Relaxed surfaces of Co15Ge4Si26 (C2/m)

Miller indices refer to the conventional cell with roughly a = 6.5 Å, b = 11.3 Å, c = 15.7 Å, beta = 98.0°. A slab's termination, or an adsorbate's site, needn't be the most stable one. Unless it was free, the lattice is the bulk crystal's, which may come from another functional.

A (001) slab (Co15Ge4Si26), relaxed in RPBE:
45
Lattice="6.6425 0 0 3.3213 5.7588 0 0 0 28.1084" pbc="T T F"
Ge 5.525 1.92 6.969
Ge 8.846 3.839 6.969
Si 2.204 0 7.245
Co 4.401 0 7.849
Co 1.106 1.904 7.849
Co 4.427 3.855 7.849
Si 6.629 0 8.642
Si 3.314 1.923 8.642
Si 6.635 3.836 8.642
Si 4.415 0 10.166
Si 7.739 1.918 10.166
Si 4.418 3.841 10.166
Co 6.629 0 10.97
Co 3.312 1.922 10.97
Co 6.633 3.837 10.97
Si 2.204 0 11.715
Si 5.526 1.92 11.717
Si 8.847 3.839 11.717
Si 6.63 0 13.302
Si 3.308 1.919 13.301
Si 6.63 3.839 13.301
Co 2.202 0 14.054
Co 5.523 1.92 14.054
Co 8.845 3.839 14.054
Si 4.417 0 14.807
Si 7.738 1.919 14.807
Si 4.417 3.839 14.807
Si 2.2 0 16.393
Si 5.521 1.92 16.391
Si 8.842 3.839 16.391
Co 4.417 0 17.138
Co 7.734 1.922 17.138
Co 4.413 3.837 17.138
Si 6.631 0 17.943
Si 3.307 1.918 17.942
Si 6.628 3.841 17.942
Si 4.417 0 19.466
Si 7.733 1.923 19.467
Si 4.411 3.836 19.467
Co 0.003 0 20.26
Co 3.298 1.904 20.259
Co 6.619 3.855 20.259
Si 2.2 0 20.864
Ge 5.522 1.92 21.139
Ge 8.843 3.839 21.139

A (001) slab with H added as an adsorbate (Co15Ge4HSi26), relaxed in RPBE with the first 24 atoms held:
46
Lattice="6.6425 0 0 3.3213 5.7588 0 0 0 28.1084" pbc="T T F"
Ge 5.525 1.92 5.719
Ge 8.846 3.839 5.719
Si 2.204 0 5.995
Co 4.401 0 6.599
Co 1.106 1.904 6.599
Co 4.427 3.855 6.599
Si 6.629 0 7.392
Si 3.314 1.923 7.392
Si 6.635 3.836 7.392
Si 4.415 0 8.916
Si 7.739 1.918 8.916
Si 4.418 3.841 8.916
Co 6.629 0 9.72
Co 3.312 1.922 9.72
Co 6.633 3.837 9.72
Si 2.204 0 10.465
Si 5.526 1.92 10.467
Si 8.847 3.839 10.467
Si 6.63 0 12.052
Si 3.308 1.919 12.051
Si 6.63 3.839 12.051
Co 2.202 0 12.804
Co 5.523 1.92 12.804
Co 8.845 3.839 12.804
Si 4.416 -0.001 13.551
Si 7.738 1.92 13.55
Si 4.418 3.84 13.551
Si 2.197 0.009 15.145
Si 5.517 1.917 15.149
Si 8.85 3.843 15.149
Co 7.731 1.933 15.883
Co 4.424 3.842 15.882
Co 7.733 5.754 15.882
Si 6.631 0.005 16.664
Si 3.306 1.923 16.664
Si 6.629 3.844 16.691
Si 7.713 1.962 18.197
Si 4.42 3.835 18.19
Si 7.739 5.753 18.19
Co 0.019 0 18.994
Co 3.295 1.893 18.994
Co 6.616 3.865 19.096
Si 2.183 0.035 19.583
Ge 5.506 1.875 19.809
Ge 2.252 3.833 19.809
H 6.222 4.549 20.512

A (001) slab with H added as an adsorbate (Co15Ge4HSi26), relaxed in RPBE with the first 24 atoms held:
46
Lattice="6.6425 0 0 3.3213 5.7588 0 0 0 28.1084" pbc="T T F"
Ge 5.525 1.92 5.719
Ge 8.846 3.839 5.719
Si 2.204 0 5.995
Co 4.401 0 6.599
Co 1.106 1.904 6.599
Co 4.427 3.855 6.599
Si 6.629 0 7.392
Si 3.314 1.923 7.392
Si 6.635 3.836 7.392
Si 4.415 0 8.916
Si 7.739 1.918 8.916
Si 4.418 3.841 8.916
Co 6.629 0 9.72
Co 3.312 1.922 9.72
Co 6.633 3.837 9.72
Si 2.204 0 10.465
Si 5.526 1.92 10.467
Si 8.847 3.839 10.467
Si 6.63 0 12.052
Si 3.308 1.919 12.051
Si 6.63 3.839 12.051
Co 2.202 0 12.804
Co 5.523 1.92 12.804
Co 8.845 3.839 12.804
Si 4.415 0 13.545
Si 7.74 1.918 13.545
Si 4.418 3.841 13.545
Si 2.205 0 15.131
Si 5.526 1.92 15.149
Si 8.847 3.839 15.149
Co 4.417 0 15.885
Co 7.743 1.917 15.884
Co 4.422 3.842 15.884
Si 6.635 0 16.629
Si 3.314 1.919 16.629
Si 6.635 3.839 16.629
Si 4.406 0 18.217
Si 1.108 1.906 18.217
Si 4.429 3.852 18.217
Co 6.638 0 18.927
Co 3.314 1.918 18.926
Co 6.635 3.84 18.926
Si 2.208 0 19.605
Ge 5.53 1.919 19.77
Ge 8.852 3.839 19.77
H 2.213 0 21.118

A (001) slab with S added as an adsorbate (Co15Ge4SSi26), relaxed in RPBE with the first 24 atoms held:
46
Lattice="6.6425 0 0 3.3213 5.7588 0 0 0 28.1084" pbc="T T F"
Ge 5.525 1.92 5.719
Ge 8.846 3.839 5.719
Si 2.204 0 5.995
Co 4.401 0 6.599
Co 1.106 1.904 6.599
Co 4.427 3.855 6.599
Si 6.629 0 7.392
Si 3.314 1.923 7.392
Si 6.635 3.836 7.392
Si 4.415 0 8.916
Si 7.739 1.918 8.916
Si 4.418 3.841 8.916
Co 6.629 0 9.72
Co 3.312 1.922 9.72
Co 6.633 3.837 9.72
Si 2.204 0 10.465
Si 5.526 1.92 10.467
Si 8.847 3.839 10.467
Si 6.63 0 12.052
Si 3.308 1.919 12.051
Si 6.63 3.839 12.051
Co 2.202 0 12.804
Co 5.523 1.92 12.804
Co 8.845 3.839 12.804
Si 4.417 3.839 13.539
Si 4.415 0 13.554
Si 7.74 1.918 13.553
Si 5.524 5.755 15.143
Si 5.532 1.914 15.15
Si 8.84 3.841 15.15
Co 4.412 0.002 15.89
Co 1.105 1.913 15.889
Co 4.419 3.836 15.863
Si 3.32 1.929 16.7
Si 6.627 3.832 16.669
Si 9.955 5.747 16.67
Si 4.398 0.027 18.198
Si 1.136 1.913 18.197
Si 4.408 3.812 18.181
Co 6.605 3.857 18.99
Co 3.354 5.739 18.991
Co 3.336 1.953 19.071
Si 5.514 5.722 19.741
Ge 5.639 1.896 19.86
Ge 8.784 3.921 19.854
S 2.954 1.27 21.252

A (001) slab with S added as an adsorbate (Co15Ge4SSi26), relaxed in RPBE with the first 24 atoms held:
46
Lattice="6.6425 0 0 3.3213 5.7588 0 0 0 28.1084" pbc="T T F"
Ge 5.525 1.92 5.719
Ge 8.846 3.839 5.719
Si 2.204 0 5.995
Co 4.401 0 6.599
Co 1.106 1.904 6.599
Co 4.427 3.855 6.599
Si 6.629 0 7.392
Si 3.314 1.923 7.392
Si 6.635 3.836 7.392
Si 4.415 0 8.916
Si 7.739 1.918 8.916
Si 4.418 3.841 8.916
Co 6.629 0 9.72
Co 3.312 1.922 9.72
Co 6.633 3.837 9.72
Si 2.204 0 10.465
Si 5.526 1.92 10.467
Si 8.847 3.839 10.467
Si 6.63 0 12.052
Si 3.308 1.919 12.051
Si 6.63 3.839 12.051
Co 2.202 0 12.804
Co 5.523 1.92 12.804
Co 8.845 3.839 12.804
Si 4.417 0 13.541
Si 4.417 3.839 13.541
Si 7.739 1.919 13.567
Si 5.529 1.921 15.148
Si 8.842 3.836 15.148
Si 2.2 0.004 15.151
Co 4.426 0.004 15.863
Co 7.739 1.92 15.914
Co 4.411 3.835 15.862
Si 3.322 1.913 16.694
Si 6.627 3.849 16.68
Si 9.955 5.747 16.694
Si 7.719 1.955 18.235
Si 4.441 3.835 18.17
Si 7.732 5.736 18.17
Co 3.355 1.914 19.032
Co 6.58 3.93 19.025
Co 9.938 5.719 19.032
Si 2.156 0.086 19.559
Ge 5.554 1.83 20.046
Ge 2.27 3.771 20.045
S 6.832 3.492 21.268

A (001) slab with S added as an adsorbate (Co15Ge4SSi26), relaxed in RPBE with the first 24 atoms held:
46
Lattice="6.6425 0 0 3.3213 5.7588 0 0 0 28.1084" pbc="T T F"
Ge 5.525 1.92 5.719
Ge 8.846 3.839 5.719
Si 2.204 0 5.995
Co 4.401 0 6.599
Co 1.106 1.904 6.599
Co 4.427 3.855 6.599
Si 6.629 0 7.392
Si 3.314 1.923 7.392
Si 6.635 3.836 7.392
Si 4.415 0 8.916
Si 7.739 1.918 8.916
Si 4.418 3.841 8.916
Co 6.629 0 9.72
Co 3.312 1.922 9.72
Co 6.633 3.837 9.72
Si 2.204 0 10.465
Si 5.526 1.92 10.467
Si 8.847 3.839 10.467
Si 6.63 0 12.052
Si 3.308 1.919 12.051
Si 6.63 3.839 12.051
Co 2.202 0 12.804
Co 5.523 1.92 12.804
Co 8.845 3.839 12.804
Si 4.416 0 13.516
Si 7.738 1.922 13.572
Si 4.417 3.836 13.572
Si 2.183 0 15.137
Si 5.542 1.921 15.132
Si 2.221 3.838 15.132
Co 4.406 0 15.825
Co 7.753 1.946 15.936
Co 4.432 3.813 15.936
Si 6.622 0 16.614
Si 3.314 1.897 16.703
Si 6.636 3.862 16.703
Si 4.421 0 18.069
Si 7.737 1.983 18.23
Si 4.416 3.775 18.23
Co 6.534 0 18.922
Co 3.352 1.76 19.156
Co 6.674 3.999 19.156
Si 1.922 0 19.549
Ge 5.632 1.969 19.833
Ge 2.311 3.789 19.833
S 3.34 0 21.068
